Relaxed structures from a DFT study of these cases:
- MoCl5 adsorbed on a full inhibitor layer of butyltrihydroxysilane (bound by Si(nBu)(OH)3 → SiC4H11O3* + ½ H2; 5.6 per nm²) on bare TiN(100)
- the reaction MoCl5 → MoCl4* + Cl* at a full inhibitor layer of butyltrihydroxysilane (bound by Si(nBu)(OH)3 → SiC4H11O3* + ½ H2; 5.6 per nm²) on bare TiN(100)
- the reaction [C4H10O3Si]H* + MoCl5 → [C4H10O3Si]MoCl4* + HCl at a full inhibitor layer of butyltrihydroxysilane (bound by Si(nBu)(OH)3 → SiC4H11O3* + ½ H2; 5.6 per nm²) on bare TiN(100)
- MoCl5 adsorbed on a full inhibitor layer of butyltrihydroxysilane (bound by Si(nBu)(OH)3 → SiC4H11O3* + ½ H2; 5.6 per nm²), less one molecule per cell, on bare TiN(100)
- the reaction MoCl5 → MoCl4* + Cl* at a full inhibitor layer of butyltrihydroxysilane (bound by Si(nBu)(OH)3 → SiC4H11O3* + ½ H2; 5.6 per nm²), less one molecule per cell, on bare TiN(100)
- the reaction [C4H10O3Si]H* + MoCl5 → [C4H10O3Si]MoCl4* + HCl at a full inhibitor layer of butyltrihydroxysilane (bound by Si(nBu)(OH)3 → SiC4H11O3* + ½ H2; 5.6 per nm²), less one molecule per cell, on bare TiN(100)

They can include metastable forms and reference structures, such as a clean host or a free molecule. Learned potentials proposed many of the starting structures, and made any amorphous part.

A slab (C36Cl5H99MoN80O27Si9Ti80, net moment 1.8 μB), relaxed in r2SCAN+rVV10 with the first 80 atoms held:
337
Lattice="13.3585 0 0 0 13.3585 0 0 0 30" pbc="T T F"
N 0 0 6
N 6.679 0 6
Ti 4.676 0.668 6
Ti 11.355 0.668 6
N 2.672 1.336 6
N 9.351 1.336 6
Ti 0.668 2.004 6
Ti 7.347 2.004 6
N 5.343 2.672 6
N 12.023 2.672 6
Ti 3.34 3.34 6
Ti 10.019 3.34 6
N 1.336 4.008 6
N 8.015 4.008 6
Ti 6.011 4.676 6
Ti 12.691 4.676 6
N 4.008 5.343 6
N 10.687 5.343 6
Ti 2.004 6.011 6
Ti 8.683 6.011 6
N 0 6.679 6
N 6.679 6.679 6
Ti 4.676 7.347 6
Ti 11.355 7.347 6
N 2.672 8.015 6
N 9.351 8.015 6
Ti 0.668 8.683 6
Ti 7.347 8.683 6
N 5.343 9.351 6
N 12.023 9.351 6
Ti 3.34 10.019 6
Ti 10.019 10.019 6
N 1.336 10.687 6
N 8.015 10.687 6
Ti 6.011 11.355 6
Ti 12.691 11.355 6
N 4.008 12.023 6
N 10.687 12.023 6
Ti 2.004 12.691 6
Ti 8.683 12.691 6
Ti 0 0 8.112
Ti 6.679 0 8.112
N 4.676 0.668 8.112
N 11.355 0.668 8.112
Ti 2.672 1.336 8.112
Ti 9.351 1.336 8.112
N 0.668 2.004 8.112
N 7.347 2.004 8.112
Ti 5.343 2.672 8.112
Ti 12.023 2.672 8.112
N 3.34 3.34 8.112
N 10.019 3.34 8.112
Ti 1.336 4.008 8.112
Ti 8.015 4.008 8.112
N 6.011 4.676 8.112
N 12.691 4.676 8.112
Ti 4.008 5.343 8.112
Ti 10.687 5.343 8.112
N 2.004 6.011 8.112
N 8.683 6.011 8.112
Ti 0 6.679 8.112
Ti 6.679 6.679 8.112
N 4.676 7.347 8.112
N 11.355 7.347 8.112
Ti 2.672 8.015 8.112
Ti 9.351 8.015 8.112
N 0.668 8.683 8.112
N 7.347 8.683 8.112
Ti 5.343 9.351 8.112
Ti 12.023 9.351 8.112
N 3.34 10.019 8.112
N 10.019 10.019 8.112
Ti 1.336 10.687 8.112
Ti 8.015 10.687 8.112
N 6.011 11.355 8.112
N 12.691 11.355 8.112
Ti 4.008 12.023 8.112
Ti 10.687 12.023 8.112
N 2.004 12.691 8.112
N 8.683 12.691 8.112
N 0.004 0.001 10.24
Ti 4.686 0.676 10.247
Ti 11.367 0.687 10.21
N 9.351 1.334 10.231
Ti 0.672 2.006 10.243
Ti 7.346 2.006 10.225
Ti 3.341 3.34 10.231
Ti 10.013 3.34 10.234
Ti 6.01 4.681 10.238
Ti 12.692 4.661 10.228
N 10.69 5.339 10.246
Ti 1.997 6.015 10.24
Ti 8.685 6.007 10.216
Ti 4.67 7.346 10.219
Ti 11.372 7.339 10.218
N 9.358 8.007 10.236
Ti 0.67 8.679 10.223
Ti 7.339 8.68 10.208
N 12.026 9.351 10.235
Ti 3.327 10.032 10.236
Ti 10.015 9.999 10.207
Ti 12.719 11.349 10.224
Ti 6.014 11.357 10.225
N 10.686 12.021 10.234
Ti 2.012 12.698 10.229
Ti 8.655 12.696 10.222
N 6.676 0.003 10.264
N 2.676 1.338 10.274
N 5.345 2.678 10.256
N 12.022 2.672 10.269
N 1.338 4.008 10.251
N 8.013 4.009 10.264
N 4.005 5.346 10.269
N 0.002 6.674 10.268
N 6.679 6.679 10.25
N 2.671 8.019 10.251
N 5.333 9.356 10.254
N 1.34 10.689 10.268
N 8.016 10.683 10.255
N 4.012 12.03 10.255
N 7.346 8.679 12.225
Ti 10.676 12.013 12.205
Ti 13.353 -0.001 12.318
N 11.351 0.635 12.28
N 4.685 0.692 12.344
Ti 9.352 1.323 12.291
N 0.658 2.011 12.336
N 7.359 1.998 12.284
Ti 5.347 2.684 12.35
N 3.347 3.333 12.289
N 10.004 3.339 12.329
Ti 1.329 4.008 12.339
N 6.007 4.712 12.325
N 12.693 4.652 12.292
Ti 10.686 5.326 12.333
N 1.989 6.028 12.324
N 8.69 6.007 12.283
Ti 6.694 6.718 12.335
N 4.679 7.349 12.285
N 11.358 7.348 12.3
Ti 2.659 8.025 12.341
N 0.67 8.675 12.289
Ti 12.025 9.363 12.316
N 3.321 10.044 12.323
N 10.024 10.033 12.298
Ti 8.011 10.648 12.326
N 6.033 11.346 12.283
N 12.669 11.367 12.316
Ti 4.033 12.047 12.349
N 2.014 12.683 12.294
N 8.697 12.665 12.33
Ti 12.006 2.647 12.447
Ti 8.019 4.024 12.436
Ti 4.016 5.364 12.446
Ti 9.408 8.007 12.356
Ti 5.3 9.358 12.407
Ti 1.329 10.703 12.441
Ti 2.675 1.337 12.458
Ti 13.347 6.681 12.453
Ti 6.725 13.357 12.466
O 9.34 8.086 14.275
O 5.185 9.386 14.338
O 0.146 0.054 14.433
O 2.532 1.214 14.404
O 9.439 1.187 14.44
O 11.78 2.432 14.387
O 7.873 3.993 14.374
O 1.512 4.088 14.424
O 3.849 5.326 14.376
O 10.84 5.368 14.431
O 13.173 6.588 14.4
O 6.897 7.215 14.432
O 2.86 8.136 14.437
O 12.15 9.384 14.393
O 1.086 10.677 14.411
O 4.367 12.133 14.435
O 6.752 13.345 14.388
O 5.496 2.897 14.457
O 7.645 9.989 14.558
H 6.668 10.119 14.622
H 8.607 0.806 14.782
H 10.457 4.583 14.948
H 11.737 8.622 14.944
H 5.165 2.095 15
H 1.102 3.324 14.966
H 2.461 7.375 14.992
Si 7.946 8.39 15.015
H 3.886 11.422 14.992
H 12.951 12.773 14.953
H 6.624 6.474 15.061
H 8.985 3.684 15.202
H 5.095 5.338 15.212
H 2.327 10.499 15.238
H 3.793 1.006 15.259
H 12.991 2.333 15.251
Si 2.617 4.917 15.348
H 0.992 6.414 15.26
H 10.328 7.73 15.263
Si 3.974 8.992 15.33
Si 13.21 10.22 15.341
Si 5.504 12.958 15.338
Si 1.277 0.859 15.361
Si 10.536 2.076 15.361
Si 6.603 3.756 15.36
Si 11.93 6.202 15.373
O 5.967 5.227 15.716
O 3.198 10.388 15.747
O 4.671 0.961 15.758
O 0.509 2.259 15.765
O 9.829 3.488 15.753
O 1.857 6.307 15.789
O 11.181 7.596 15.809
O 12.347 11.584 15.769
H 11.439 0.213 16.61
H 7.462 1.863 16.607
H 3.374 2.955 16.555
H 4.941 7.164 16.627
H 0.531 8.275 16.637
H 6.32 11.025 16.575
H 11.868 11.55 16.603
H 2.056 12.286 16.625
H 12.569 4.252 16.709
C 3.135 3.984 16.848
C 8.136 8.207 16.836
C 11.065 1.201 16.888
C 7.098 2.86 16.899
C 12.324 5.298 16.929
C 4.52 8.146 16.869
C 0.36 9.331 16.876
C 6.049 12.05 16.854
C 1.804 13.32 16.885
H 8.726 7.29 16.983
H 9.798 9.595 17.024
H 1.352 9.72 17.135
H 7.004 12.511 17.148
H 2.764 0.41 17.17
H 4.093 4.414 17.161
H 5.375 8.739 17.221
H 11.947 1.745 17.25
H 7.987 3.386 17.266
H 7.19 8.002 17.341
H 10.225 5.086 17.443
H 13.233 5.721 17.37
H 8.239 10.287 17.422
C 8.843 9.38 17.526
H 9.188 0.498 17.741
H 2.584 7.594 17.706
H 5.211 2.208 17.767
H 1.21 3.577 17.781
H 4.167 11.534 17.796
C 11.158 5.371 17.936
H 11.824 9.044 17.912
H 13.275 12.896 17.884
C 10.062 1.092 18.04
C 3.536 8.014 18.04
C 6.124 2.722 18.075
C 2.19 3.978 18.058
C 12.824 9.44 18.118
C 5.108 12.024 18.065
C 0.889 13.343 18.113
H 9.683 2.086 18.292
H 11.028 6.41 18.258
H 0.68 1.021 18.4
H 5.832 3.72 18.415
H 2.021 5.008 18.394
H 3.315 9.013 18.436
H 12.702 10.496 18.398
H 4.85 13.051 18.351
H 4.294 6.136 18.745
H 2.973 2.142 18.836
H 11.726 3.502 18.842
H 7.057 0.97 18.889
H 0.193 7.639 19.018
C 9.072 9.101 19.004
H 6.028 10.295 18.97
H 1.736 11.573 18.984
H 11.026 12.808 19.027
C 4.118 7.143 19.147
H 9.763 8.256 19.111
C 6.768 1.971 19.236
C 2.767 3.155 19.205
C 11.36 4.486 19.165
C 10.699 0.467 19.276
C 0.079 8.693 19.299
C 5.725 11.309 19.263
C 1.512 12.603 19.292
Cl 7.576 5.721 19.382
H 5.103 7.526 19.429
H 8.13 8.767 19.447
H 10.554 10.639 19.413
H 11.612 1.025 19.516
H 7.694 2.481 19.519
H 3.739 3.57 19.487
H 1.095 9.07 19.462
H 6.649 11.827 19.549
H 2.481 13.06 19.524
H 10.394 4.313 19.646
H 8.881 11.145 19.661
H 13.299 5.285 19.759
C 9.575 10.309 19.771
H 4.937 1.344 20.23
H 0.875 2.711 20.175
C 12.311 5.088 20.187
H 2.249 6.664 20.157
H 3.871 10.697 20.207
H 13.026 12.124 20.332
H 8.845 13.29 20.272
C 1.871 3.085 20.43
C 3.242 7.062 20.388
C 9.786 0.442 20.49
C 5.879 1.851 20.463
H 11.629 8.405 20.469
C 4.791 11.231 20.462
C 0.634 12.594 20.533
H 11.909 6.03 20.564
C 12.64 8.798 20.589
H 9.544 1.454 20.817
H 3.11 8.05 20.835
H 9.666 10.093 20.837
H 4.512 12.23 20.808
H 0.437 0.251 20.884
H 5.639 2.836 20.87
H 1.743 4.07 20.881
H 12.555 9.835 20.919
H 12.446 4.427 21.043
H 3.698 6.424 21.147
H 2.295 2.425 21.189
H 6.38 1.29 21.254
H 5.26 10.703 21.292
H 1.107 12.045 21.349
H 10.256 13.28 21.327
H 13.12 8.233 21.39
Cl 6.656 8.108 21.517
Mo 7.741 5.994 21.638
Cl 8.81 3.888 21.811
Cl 9.596 7.013 22.421
Cl 6.071 5.241 22.952

A slab (C36H99N80O27Si9Ti80), relaxed in r2SCAN+rVV10 with the first 80 atoms held:
331
Lattice="13.3585 0 0 0 13.3585 0 0 0 30" pbc="T T F"
N 0 0 6
N 6.679 0 6
Ti 4.676 0.668 6
Ti 11.355 0.668 6
N 2.672 1.336 6
N 9.351 1.336 6
Ti 0.668 2.004 6
Ti 7.347 2.004 6
N 5.343 2.672 6
N 12.023 2.672 6
Ti 3.34 3.34 6
Ti 10.019 3.34 6
N 1.336 4.008 6
N 8.015 4.008 6
Ti 6.011 4.676 6
Ti 12.691 4.676 6
N 4.008 5.343 6
N 10.687 5.343 6
Ti 2.004 6.011 6
Ti 8.683 6.011 6
N 0 6.679 6
N 6.679 6.679 6
Ti 4.676 7.347 6
Ti 11.355 7.347 6
N 2.672 8.015 6
N 9.351 8.015 6
Ti 0.668 8.683 6
Ti 7.347 8.683 6
N 5.343 9.351 6
N 12.023 9.351 6
Ti 3.34 10.019 6
Ti 10.019 10.019 6
N 1.336 10.687 6
N 8.015 10.687 6
Ti 6.011 11.355 6
Ti 12.691 11.355 6
N 4.008 12.023 6
N 10.687 12.023 6
Ti 2.004 12.691 6
Ti 8.683 12.691 6
Ti 0 0 8.112
Ti 6.679 0 8.112
N 4.676 0.668 8.112
N 11.355 0.668 8.112
Ti 2.672 1.336 8.112
Ti 9.351 1.336 8.112
N 0.668 2.004 8.112
N 7.347 2.004 8.112
Ti 5.343 2.672 8.112
Ti 12.023 2.672 8.112
N 3.34 3.34 8.112
N 10.019 3.34 8.112
Ti 1.336 4.008 8.112
Ti 8.015 4.008 8.112
N 6.011 4.676 8.112
N 12.691 4.676 8.112
Ti 4.008 5.343 8.112
Ti 10.687 5.343 8.112
N 2.004 6.011 8.112
N 8.683 6.011 8.112
Ti 0 6.679 8.112
Ti 6.679 6.679 8.112
N 4.676 7.347 8.112
N 11.355 7.347 8.112
Ti 2.672 8.015 8.112
Ti 9.351 8.015 8.112
N 0.668 8.683 8.112
N 7.347 8.683 8.112
Ti 5.343 9.351 8.112
Ti 12.023 9.351 8.112
N 3.34 10.019 8.112
N 10.019 10.019 8.112
Ti 1.336 10.687 8.112
Ti 8.015 10.687 8.112
N 6.011 11.355 8.112
N 12.691 11.355 8.112
Ti 4.008 12.023 8.112
Ti 10.687 12.023 8.112
N 2.004 12.691 8.112
N 8.683 12.691 8.112
N 0.007 0 10.234
Ti 4.686 0.672 10.244
Ti 11.37 0.688 10.205
N 9.354 1.339 10.226
Ti 0.673 2.006 10.239
Ti 7.344 2.005 10.22
N 5.345 2.678 10.249
Ti 3.341 3.336 10.227
Ti 10.011 3.341 10.237
N 1.337 4.008 10.248
Ti 6.01 4.687 10.245
Ti 12.691 4.664 10.227
N 10.686 5.34 10.246
Ti 2.002 6.015 10.242
Ti 8.685 6.017 10.225
Ti 11.357 7.342 10.235
Ti 4.675 7.351 10.225
N 2.67 8.018 10.249
Ti 0.664 8.679 10.227
Ti 7.336 8.667 10.222
N 12.027 9.348 10.235
Ti 3.331 10.025 10.244
Ti 10.028 9.984 10.205
N 8.017 10.685 10.231
Ti 12.719 11.347 10.224
Ti 5.997 11.358 10.213
N 10.689 12.019 10.227
Ti 2.017 12.695 10.228
Ti 8.662 12.714 10.208
N 6.676 0.002 10.259
N 2.677 1.336 10.271
N 12.022 2.674 10.267
N 8.013 4.011 10.266
N 4.006 5.346 10.269
N 6.678 6.678 10.252
N 13.357 6.675 10.268
N 9.35 8.009 10.259
N 5.339 9.354 10.262
N 1.342 10.687 10.269
N 4.009 12.027 10.253
Ti 8.022 10.685 12.21
Ti 10.686 12.016 12.191
Ti 0.001 0.004 12.304
N 11.353 0.634 12.278
N 4.687 0.683 12.341
Ti 9.354 1.317 12.281
N 0.661 2.01 12.332
N 7.36 1.993 12.279
Ti 5.346 2.675 12.333
N 3.345 3.329 12.287
N 10.005 3.336 12.332
Ti 1.328 4.002 12.33
N 6.005 4.699 12.336
N 12.691 4.651 12.289
Ti 10.682 5.332 12.325
N 1.991 6.024 12.329
N 8.685 6.003 12.289
Ti 6.685 6.703 12.346
N 4.68 7.347 12.286
N 11.344 7.35 12.321
Ti 2.664 8.029 12.332
N 0.667 8.677 12.296
N 7.345 8.71 12.31
Ti 12.011 9.352 12.312
N 3.327 10.041 12.331
N 10.013 10.034 12.32
N 6.042 11.348 12.28
N 12.669 11.366 12.316
Ti 4.034 12.036 12.344
N 2.016 12.681 12.293
N 8.701 12.669 12.317
Ti 6.721 0.001 12.447
Ti 2.677 1.333 12.441
Ti 12.005 2.649 12.425
Ti 8.017 4.013 12.417
Ti 4.01 5.354 12.425
Ti 13.357 6.677 12.426
Ti 9.363 8.025 12.426
Ti 5.343 9.363 12.437
Ti 1.321 10.705 12.426
O 0.163 0.059 14.41
O 2.543 1.216 14.412
O 9.452 1.156 14.443
O 11.789 2.428 14.397
O 5.498 2.797 14.432
O 7.87 3.942 14.396
O 1.497 4.069 14.434
O 3.853 5.284 14.393
O 10.85 5.337 14.434
O 13.2 6.57 14.394
O 9.254 7.974 14.37
O 2.835 8.124 14.427
O 5.183 9.35 14.365
O 12.112 9.399 14.404
O 1.077 10.707 14.436
O 4.381 12.097 14.445
O 6.763 13.331 14.392
O 6.843 6.934 14.455
H 8.6 0.801 14.765
H 10.472 4.552 14.946
H 11.764 8.596 14.949
H 12.904 12.801 14.884
H 5.145 2.001 14.971
H 1.091 3.306 14.969
H 6.491 6.157 15.004
H 2.451 7.354 14.974
H 3.888 11.397 14.993
H 8.979 3.661 15.199
H 5.018 5.155 15.22
H 0.993 6.409 15.238
H 10.341 7.704 15.216
H 6.534 9.471 15.169
H 2.295 10.488 15.249
Si 1.283 0.851 15.35
H 3.784 0.961 15.267
H 12.982 2.308 15.255
Si 6.599 3.629 15.346
Si 2.605 4.899 15.346
Si 11.953 6.174 15.345
Si 7.953 7.826 15.331
Si 3.944 8.971 15.323
Si 13.159 10.285 15.309
Si 5.52 12.924 15.337
Si 10.543 2.059 15.35
O 7.383 9.309 15.66
O 12.252 11.653 15.675
O 4.66 0.911 15.777
O 0.493 2.227 15.791
O 9.822 3.459 15.771
O 5.884 5.038 15.771
O 1.857 6.293 15.788
O 11.21 7.569 15.773
O 3.169 10.358 15.761
H 11.316 11.503 15.84
H 11.872 0.474 16.646
H 7.377 1.68 16.579
H 3.422 2.964 16.571
H 12.785 4.253 16.593
H 8.751 5.905 16.565
H 4.721 7.056 16.603
H 6.542 11.111 16.621
H 2.26 12.353 16.606
H 0.498 8.41 16.685
C 11.061 1.166 16.883
C 7.107 2.703 16.876
C 3.125 3.979 16.865
C 12.459 5.261 16.871
C 8.428 6.909 16.878
C 4.442 8.083 16.863
C 0.219 9.449 16.904
C 6.101 12.079 16.877
C 1.837 13.326 16.879
H 9.5 13.02 17.027
H 2.7 0.553 17.225
H 8.049 3.161 17.195
H 4.056 4.457 17.192
H 0.009 5.759 17.229
H 9.344 7.39 17.24
H 5.373 8.554 17.201
H 6.956 12.685 17.215
H 1.13 9.912 17.3
H 11.517 1.928 17.529
H 11.53 9.122 17.554
C 9.977 0.42 17.666
H 10.551 4.658 17.71
H 6.513 6.341 17.734
H 2.48 7.648 17.679
H 4.239 11.351 17.713
H 5.223 2.173 17.81
H 1.236 3.422 17.773
H 0.026 12.529 17.756
H 9.18 1.11 17.958
C 11.456 5.183 18.027
C 3.429 8.074 18.014
C 12.476 9.485 17.97
C 5.112 11.926 18.037
C 0.866 13.165 18.049
C 6.165 2.654 18.082
C 2.165 3.92 18.057
C 7.455 6.791 18.054
H 0.433 0.779 18.315
H 11.14 6.192 18.312
H 3.213 9.105 18.321
H 12.305 10.522 18.281
H 4.731 12.911 18.334
H 5.918 3.676 18.392
H 1.892 4.938 18.359
H 7.211 7.791 18.431
H 11.367 12.454 18.616
H 8.285 4.957 18.793
H 7.058 0.895 18.92
H 3.095 2.191 18.916
H 12.437 3.498 18.924
H 4.173 6.262 18.886
H 13.032 7.623 18.879
H 6.151 10.273 18.933
C 10.537 13.102 18.913
H 1.992 11.597 18.99
H 9.067 11.511 19.054
C 2.785 3.191 19.243
C 12.053 4.476 19.239
C 8.042 5.952 19.185
C 3.925 7.279 19.216
C 12.819 8.651 19.198
C 5.742 11.242 19.247
C 6.79 1.904 19.255
C 1.543 12.557 19.273
H 7.733 2.393 19.533
H 3.706 3.705 19.539
H 8.998 6.388 19.495
H 10.977 0.51 19.561
H 12.929 5.036 19.586
H 4.864 7.714 19.577
H 0.389 9.028 19.643
H 6.599 11.833 19.585
H 2.38 13.199 19.573
C 9.507 12.291 19.683
H 10.774 8.264 19.8
H 1.973 6.768 20.012
H 8.693 12.928 20.039
H 10.196 3.715 20.061
H 6.17 5.364 20.113
H 3.92 10.426 20.098
H 4.951 1.29 20.227
H 0.948 2.52 20.182
C 11.702 8.652 20.231
H 13.139 11.681 20.188
C 2.912 7.216 20.349
C 1.858 3.066 20.443
C 11.068 4.291 20.384
C 7.126 5.815 20.392
C 4.769 11.043 20.401
C 0.597 12.36 20.449
C 5.885 1.802 20.474
H 11.496 9.666 20.584
H 9.952 11.806 20.553
H 2.68 8.216 20.726
H 4.372 12 20.748
H 1.558 4.05 20.814
H 10.706 5.253 20.754
H 6.91 6.79 20.836
H 0.15 13.309 20.757
H 5.627 2.792 20.86
H 11.95 8.04 21.099
H 11.527 3.762 21.222
H 7.578 5.189 21.165
H 3.283 6.623 21.188
H 5.249 10.553 21.25
H 6.366 1.245 21.281
H 2.342 2.534 21.265
H 1.115 11.938 21.313
